Relaxed structures from a DFT study of SiBrCl3 adsorbed on Si-terminated Mo5Si3(110)

They can include metastable forms and reference structures, such as a clean host or a free molecule. Learned potentials proposed many of the starting structures, and made any amorphous part.

A slab (BrCl3Mo30Si25), relaxed in rev-vdW-DF2 with the first 21 atoms held:
59
Lattice="10.0396 0 0 -0.743 10.012 0 0 0 25" pbc="T T F"
Si 9.141 0.834 6
Si 7.344 2.503 6
Si 5.547 4.172 6
Si 3.75 5.84 6
Si 1.953 7.509 6
Si 0.156 9.178 6
Mo 6.842 0.161 7.01
Mo 1.4 1.508 7.01
Mo 3.248 3.498 7.01
Mo 7.846 4.845 7.01
Mo -0.346 6.835 7.01
Mo 4.251 8.183 7.01
Si 4.121 0.834 7.129
Si 0.527 4.172 7.129
Si 6.973 7.509 7.129
Mo 8.93 2.409 8.058
Mo 5.758 2.597 8.058
Mo 5.335 5.746 8.058
Mo 2.164 5.935 8.058
Mo 1.741 9.083 8.058
Mo 8.61 9.272 8.058
Mo 5.003 0.016 9.431
Si 0.777 0.834 9.376
Si 7.467 0.833 9.377
Mo 3.241 1.652 9.431
Mo 1.408 3.353 9.432
Si 3.872 4.169 9.376
Si 7.223 4.173 9.377
Mo -0.354 4.99 9.433
Mo 7.854 6.691 9.433
Si 0.279 7.507 9.377
Si 3.626 7.512 9.376
Mo 6.092 8.327 9.433
Mo 8.947 2.426 10.723
Mo 5.743 2.579 10.725
Mo 5.353 5.766 10.719
Mo 2.148 5.915 10.724
Mo 1.758 9.1 10.726
Mo 8.591 9.252 10.722
Mo 6.841 0.159 11.735
Mo 1.401 1.508 11.732
Mo 3.248 3.497 11.733
Mo 7.847 4.846 11.738
Mo -0.349 6.833 11.736
Mo 4.254 8.183 11.734
Si 4.121 0.834 11.845
Si 0.526 4.172 11.848
Si 6.972 7.509 11.854
Si 5.547 4.177 12.747
Si 9.141 0.832 12.754
Si 7.346 2.503 12.756
Si 3.754 5.841 12.755
Si 1.951 7.505 12.754
Si 0.153 9.177 12.753
Cl 2.053 2.796 15.537
Br 3.053 9.803 15.583
Cl 5.297 2.838 16.276
Si 3.557 1.79 16.484
Cl 3.108 1.616 18.464

A slab (BrCl3Mo30Si25), relaxed in rev-vdW-DF2 with the first 21 atoms held:
59
Lattice="10.0396 0 0 -0.743 10.012 0 0 0 25" pbc="T T F"
Si 9.141 0.834 6
Si 7.344 2.503 6
Si 5.547 4.172 6
Si 3.75 5.84 6
Si 1.953 7.509 6
Si 0.156 9.178 6
Mo 6.842 0.161 7.01
Mo 1.4 1.508 7.01
Mo 3.248 3.498 7.01
Mo 7.846 4.845 7.01
Mo -0.346 6.835 7.01
Mo 4.251 8.183 7.01
Si 4.121 0.834 7.129
Si 0.527 4.172 7.129
Si 6.973 7.509 7.129
Mo 8.93 2.409 8.058
Mo 5.758 2.597 8.058
Mo 5.335 5.746 8.058
Mo 2.164 5.935 8.058
Mo 1.741 9.083 8.058
Mo 8.61 9.272 8.058
Mo 5.002 0.015 9.431
Si 0.777 0.836 9.376
Si 7.465 0.834 9.376
Mo 3.24 1.652 9.431
Mo 1.408 3.354 9.432
Si 3.873 4.169 9.376
Si 7.222 4.172 9.377
Mo -0.354 4.989 9.433
Mo 7.853 6.691 9.433
Si 0.279 7.507 9.377
Si 3.627 7.51 9.377
Mo 6.092 8.327 9.433
Mo 8.947 2.425 10.725
Mo 5.743 2.579 10.726
Mo 5.354 5.766 10.722
Mo 2.148 5.917 10.723
Mo 1.758 9.1 10.725
Mo 8.59 9.252 10.719
Mo 6.842 0.158 11.734
Mo 1.401 1.508 11.733
Mo 3.248 3.498 11.732
Mo 7.847 4.848 11.736
Mo -0.347 6.834 11.737
Mo 4.253 8.184 11.735
Si 4.121 0.834 11.845
Si 0.526 4.173 11.848
Si 6.972 7.51 11.854
Si 0.149 9.177 12.747
Si 9.14 0.83 12.755
Si 7.347 2.504 12.756
Si 5.546 4.174 12.753
Si 3.752 5.84 12.754
Si 1.953 7.507 12.757
Cl 1.935 2.725 15.538
Br 5.07 1.229 15.585
Cl 1.41 9.502 16.285
Si 3.059 1.309 16.487
Cl 3.197 1.775 18.466

A slab (BrCl3Mo30Si25), relaxed in rev-vdW-DF2 with the first 21 atoms held:
59
Lattice="10.0396 0 0 -0.743 10.012 0 0 0 25" pbc="T T F"
Si 9.141 0.834 6
Si 7.344 2.503 6
Si 5.547 4.172 6
Si 3.75 5.84 6
Si 1.953 7.509 6
Si 0.156 9.178 6
Mo 6.842 0.161 7.01
Mo 1.4 1.508 7.01
Mo 3.248 3.498 7.01
Mo 7.846 4.845 7.01
Mo -0.346 6.835 7.01
Mo 4.251 8.183 7.01
Si 4.121 0.834 7.129
Si 0.527 4.172 7.129
Si 6.973 7.509 7.129
Mo 8.93 2.409 8.058
Mo 5.758 2.597 8.058
Mo 5.335 5.746 8.058
Mo 2.164 5.935 8.058
Mo 1.741 9.083 8.058
Mo 8.61 9.272 8.058
Mo 5.002 0.016 9.433
Si 0.774 0.838 9.376
Si 7.468 0.833 9.377
Mo 3.24 1.652 9.433
Mo 1.409 3.354 9.432
Si 3.872 4.17 9.377
Si 7.223 4.172 9.376
Mo -0.353 4.99 9.432
Mo 7.853 6.691 9.432
Si 0.278 7.507 9.376
Si 3.628 7.51 9.378
Mo 6.092 8.328 9.433
Mo 8.946 2.426 10.726
Mo 5.74 2.577 10.722
Mo 5.353 5.763 10.722
Mo 2.149 5.917 10.726
Mo 1.759 9.105 10.718
Mo 8.594 9.253 10.724
Mo 6.839 0.158 11.736
Mo 1.403 1.509 11.734
Mo 3.247 3.497 11.735
Mo 7.846 4.846 11.732
Mo -0.346 6.835 11.733
Mo 4.252 8.184 11.738
Si 0.528 4.172 11.849
Si 6.971 7.51 11.847
Si 4.12 0.835 11.854
Si 1.953 7.517 12.746
Si 9.139 0.83 12.754
Si 7.341 2.502 12.752
Si 5.547 4.169 12.755
Si 3.755 5.841 12.754
Si 0.159 9.179 12.755
Cl 8.479 6.137 15.523
Cl -0.053 3.169 15.609
Br 1.837 6.002 16.233
Si -0.126 5.023 16.456
Cl 9.448 4.848 18.432

A slab (BrCl3Mo30Si25), relaxed in rev-vdW-DF2 with the first 21 atoms held:
59
Lattice="10.0396 0 0 -0.743 10.012 0 0 0 25" pbc="T T F"
Si 9.141 0.834 6
Si 7.344 2.503 6
Si 5.547 4.172 6
Si 3.75 5.84 6
Si 1.953 7.509 6
Si 0.156 9.178 6
Mo 6.842 0.161 7.01
Mo 1.4 1.508 7.01
Mo 3.248 3.498 7.01
Mo 7.846 4.845 7.01
Mo -0.346 6.835 7.01
Mo 4.251 8.183 7.01
Si 4.121 0.834 7.129
Si 0.527 4.172 7.129
Si 6.973 7.509 7.129
Mo 8.93 2.409 8.058
Mo 5.758 2.597 8.058
Mo 5.335 5.746 8.058
Mo 2.164 5.935 8.058
Mo 1.741 9.083 8.058
Mo 8.61 9.272 8.058
Mo 5.002 0.017 9.433
Si 0.775 0.837 9.377
Si 7.466 0.833 9.377
Mo 3.24 1.653 9.433
Mo 1.409 3.354 9.433
Si 3.872 4.171 9.377
Si 7.22 4.174 9.376
Mo -0.354 4.989 9.432
Mo 7.853 6.691 9.431
Si 0.278 7.507 9.376
Si 3.629 7.509 9.376
Mo 6.091 8.328 9.431
Mo 8.946 2.427 10.724
Mo 5.739 2.578 10.723
Mo 5.351 5.764 10.726
Mo 2.147 5.918 10.725
Mo 1.761 9.103 10.719
Mo 8.593 9.255 10.725
Mo 6.841 0.159 11.735
Mo 1.401 1.509 11.738
Mo 3.247 3.495 11.736
Mo 7.846 4.846 11.732
Mo -0.347 6.835 11.733
Mo 4.252 8.185 11.734
Si 0.528 4.17 11.848
Si 6.973 7.509 11.845
Si 4.122 0.834 11.854
Si 0.161 9.179 12.747
Si 9.141 0.837 12.757
Si 7.342 2.503 12.754
Si 5.547 4.17 12.754
Si 3.748 5.839 12.756
Si 1.954 7.513 12.755
Cl 9.171 5.592 15.544
Br 6.059 7.136 15.574
Cl 8.998 8.826 16.298
Si 8.062 7.022 16.489
Cl 7.904 6.552 18.465

A slab (BrCl3Mo30Si25), relaxed in rev-vdW-DF2 with the first 21 atoms held:
59
Lattice="10.0396 0 0 -0.743 10.012 0 0 0 25" pbc="T T F"
Si 9.141 0.834 6
Si 7.344 2.503 6
Si 5.547 4.172 6
Si 3.75 5.84 6
Si 1.953 7.509 6
Si 0.156 9.178 6
Mo 6.842 0.161 7.01
Mo 1.4 1.508 7.01
Mo 3.248 3.498 7.01
Mo 7.846 4.845 7.01
Mo -0.346 6.835 7.01
Mo 4.251 8.183 7.01
Si 4.121 0.834 7.129
Si 0.527 4.172 7.129
Si 6.973 7.509 7.129
Mo 8.93 2.409 8.058
Mo 5.758 2.597 8.058
Mo 5.335 5.746 8.058
Mo 2.164 5.935 8.058
Mo 1.741 9.083 8.058
Mo 8.61 9.272 8.058
Mo 5.002 0.016 9.432
Si 0.777 0.835 9.377
Si 7.466 0.832 9.377
Mo 3.24 1.653 9.432
Mo 1.408 3.354 9.433
Si 3.874 4.17 9.377
Si 7.22 4.175 9.376
Mo -0.354 4.99 9.433
Mo 7.854 6.691 9.431
Si 0.278 7.508 9.377
Si 3.629 7.51 9.376
Mo 6.092 8.327 9.432
Mo 8.949 2.43 10.718
Mo 5.744 2.579 10.724
Mo 5.352 5.763 10.726
Mo 2.145 5.913 10.722
Mo 1.758 9.099 10.723
Mo 8.594 9.255 10.726
Mo 6.843 0.16 11.735
Mo 1.401 1.509 11.737
Mo 3.246 3.496 11.735
Mo 7.848 4.846 11.733
Mo -0.347 6.835 11.735
Mo 4.251 8.182 11.734
Si 4.118 0.837 11.843
Si 6.974 7.508 11.845
Si 0.526 4.172 11.855
Si 9.143 0.843 12.748
Si 7.35 2.506 12.754
Si 5.545 4.168 12.755
Si 3.746 5.839 12.754
Si 1.952 7.505 12.754
Si 0.16 9.178 12.755
Br 4.847 9.527 15.476
Cl 6.549 6.503 15.582
Cl 8.237 9.296 16.193
Si 6.446 8.35 16.441
Cl 6.057 8.153 18.431
